Relaxed point defects in Hg3CdSe4 (Pmn21)

Each is one defect in a periodic cell, named by the atoms that it adds and removes. Nearby atoms may have rearranged, and its site needn't be the most stable one. Unless it was free, the lattice is the bulk crystal's, which may come from another functional.

One interstitial Hg atom (Cd6Hg19Se24, charge +2), loosely relaxed in r2SCAN:
49
Lattice="0 7.5554 -7.1371 8.7254 0 -7.1371 -8.7254 -7.5554 -7.1371" pbc="T T T"
Cd -0.044 -1.381 -17.746
Hg 2.5 2.659 -17.679
Se 0.262 1.158 -16.943
Se -2.21 -2.545 -16.815
Hg -0.982 -5.752 -15.172
Hg 6.143 4.982 -14.5
Hg 2.04 -2.231 -14.315
Hg 0.056 1.14 -14.267
Cd 4.363 1.15 -14.219
Cd -4.227 1.238 -14.214
Hg -2.39 -2.535 -14.128
Se -4.562 -1.269 -13.376
Se -2.073 2.463 -13.362
Se -0.15 -1.333 -13.262
Hg -7.67 0.56 -13.322
Se 2.219 2.408 -13.334
Se -2.326 -5.069 -13.194
Hg 6.366 2.728 -11
Hg -4.405 -1.225 -10.735
Hg 4.305 -1.164 -10.719
Hg -2.049 2.502 -10.703
Hg 2.264 2.494 -10.676
Hg 4.41 6.288 -10.668
Hg -6.229 -5.004 -10.59
Cd 0.006 -1.253 -10.607
Hg -1.87 -5.043 -10.322
Se -2.215 5.059 -9.922
Se -6.544 -2.527 -9.777
Se -2.213 -2.497 -9.824
Se 0.079 1.251 -9.759
Se 2.195 5.036 -9.807
Se -4.175 -6.328 -9.732
Se 2.182 -2.445 -9.707
Se -4.21 1.215 -9.731
Se 4.456 1.296 -9.738
Hg -2.214 -2.607 -7.165
Hg 2.119 4.753 -7.202
Hg 0.017 1.104 -7.115
Cd 4.266 1.206 -7.088
Hg 2.07 -2.647 -7.041
Se -2.187 2.511 -6.418
Se -4.393 -1.353 -6.224
Se -0.071 -1.354 -6.175
Se 4.24 -1.281 -6.176
Se -6.316 -4.914 -6.136
Se 2.148 2.386 -6.113
Se -0.124 5.953 -6.144
Cd 0.023 -1.316 -3.515
Se 0.036 1.321 -3.092

One interstitial Hg atom (Cd6Hg19Se24), relaxed in r2SCAN:
49
Lattice="0 7.5554 -7.1371 8.7254 0 -7.1371 -8.7254 -7.5554 -7.1371" pbc="T T T"
Cd -0.04 -1.237 -17.901
Hg 2.221 2.69 -17.815
Se -2.145 -2.498 -16.987
Se 0.013 1.297 -16.907
Hg 2.205 -2.447 -14.389
Hg 6.411 4.912 -14.425
Hg 0.017 -6.35 -14.31
Hg -2.03 -2.634 -14.322
Cd -4.361 1.205 -14.265
Hg -0.057 1.226 -14.259
Cd 4.35 1.295 -14.251
Se -2.155 -5.12 -13.358
Se -4.182 -1.373 -13.449
Se -2.224 2.503 -13.372
Se 2.161 2.482 -13.36
Se 0.039 -1.266 -13.342
Hg -6.506 0.006 -12.107
Hg 4.361 -1.133 -10.771
Hg 6.59 2.561 -10.774
Hg -6.487 -5.027 -10.694
Hg -2.127 -4.999 -10.695
Cd 0.045 -1.185 -10.703
Hg -2.136 2.556 -10.702
Hg 2.268 2.615 -10.699
Hg 4.415 6.353 -10.734
Hg -4.208 -1.25 -10.642
Se -6.532 -2.494 -9.874
Se -2.195 5.1 -9.928
Se -4.323 -6.264 -9.783
Se -2.084 -2.488 -9.769
Se 2.204 -2.406 -9.77
Se -4.315 1.342 -9.754
Se 0.057 1.319 -9.833
Se 4.409 1.331 -9.769
Se 2.214 5.116 -9.795
Hg 0.053 1.225 -7.18
Hg 2.137 -2.562 -7.086
Hg -2.183 -2.525 -7.077
Cd 4.377 1.219 -7.114
Hg 2.192 5.019 -7.116
Se -0.168 6.161 -6.353
Se -6.524 -4.91 -6.32
Se 4.336 -1.291 -6.256
Se -4.349 -1.209 -6.278
Se -2.16 2.45 -6.276
Se 0 -1.261 -6.198
Se 2.216 2.487 -6.235
Cd 0.038 -1.223 -3.538
Se 0.023 1.288 -2.696

One interstitial Hg atom (Cd6Hg19Se24, charge +1, atomic moments summing to 0.7 μB), relaxed in r2SCAN:
49
Lattice="0 7.5554 -7.1371 8.7254 0 -7.1371 -8.7254 -7.5554 -7.1371" pbc="T T T"
Cd -0.091 -1.272 -17.824
Hg 2.245 2.721 -17.793
Se -2.215 -2.507 -16.954
Se 0.049 1.281 -16.942
Hg -0.065 -6.307 -14.367
Hg 6.431 4.931 -14.383
Hg -2.044 -2.631 -14.31
Hg 2.189 -2.423 -14.347
Cd -4.318 1.243 -14.308
Hg -0.014 1.236 -14.28
Cd 4.366 1.254 -14.26
Se -2.197 -5.094 -13.355
Se -4.275 -1.321 -13.424
Se -2.183 2.493 -13.379
Se 2.19 2.469 -13.377
Se 0.013 -1.267 -13.341
Hg -6.512 -0.005 -12.123
Hg 6.578 2.55 -10.77
Hg -6.476 -4.999 -10.704
Hg -2.108 -5.007 -10.693
Cd 0.036 -1.181 -10.693
Hg 4.384 -1.15 -10.742
Hg -2.113 2.576 -10.712
Hg 2.261 2.587 -10.715
Hg 4.38 6.38 -10.741
Hg -4.193 -1.236 -10.616
Se -6.539 -2.469 -9.851
Se -2.167 5.106 -9.878
Se -4.317 -6.244 -9.806
Se -2.087 -2.499 -9.773
Se 2.203 -2.391 -9.767
Se -4.314 1.341 -9.777
Se 0.052 1.318 -9.831
Se 4.404 1.324 -9.78
Se 2.201 5.104 -9.837
Hg 0.024 1.211 -7.184
Hg 2.191 4.921 -7.201
Hg 2.163 -2.574 -7.081
Hg -2.16 -2.537 -7.081
Cd 4.358 1.221 -7.134
Se -6.532 -4.995 -6.3
Se -4.343 -1.253 -6.259
Se 4.36 -1.277 -6.256
Se -2.163 2.468 -6.275
Se -0.069 6.222 -6.286
Se 0.015 -1.272 -6.21
Se 2.198 2.464 -6.232
Cd 0.035 -1.21 -3.556
Se 0.031 1.304 -2.724
